Relaxed crystal structures

BaAg2SnS4 (I-42m), relaxed in r2SCAN:
{"group": "I-42m", "cell": {"a": 6.974, "c": 8.27}, "sites": [["Ba", "2a", 0, 0, 0], ["Sn", "2b", 0, 0, 0.5], ["Ag", "4d", 0, 0.5, 0.25], ["S", "8i", 0.1992, 0.1992, 0.3331]]}

BaAg2PbS4 (I222), relaxed in r2SCAN:
{"group": "I222", "cell": {"a": 7.307, "b": 6.921, "c": 8.236}, "sites": [["Ba", "2a", 0, 0, 0], ["Pb", "2c", 0, 0, 0.5], ["Ag", "4j", 0, 0.5, 0.3137], ["S", "8k", 0.1949, 0.2122, 0.3223]]}

BaAg2ZrS4 (I222), relaxed in r2SCAN:
{"group": "I222", "cell": {"a": 7.326, "b": 6.637, "c": 8.343}, "sites": [["Ba", "2a", 0, 0, 0], ["Zr", "2c", 0, 0, 0.5], ["Ag", "4j", 0, 0.5, 0.3262], ["S", "8k", 0.1956, 0.2005, 0.3283]]}

BaAg2Sc2S5 (P4/mmm), relaxed in r2SCAN:
{"group": "P4/mmm", "cell": {"a": 5.034, "c": 9.748}, "sites": [["Ba", "1a", 0, 0, 0], ["Sc", "2h", 0.5, 0.5, 0.2445], ["Ag", "2e", 0, 0.5, 0.5], ["S", "1c", 0.5, 0.5, 0], ["S", "4i", 0, 0.5, 0.2584]]}
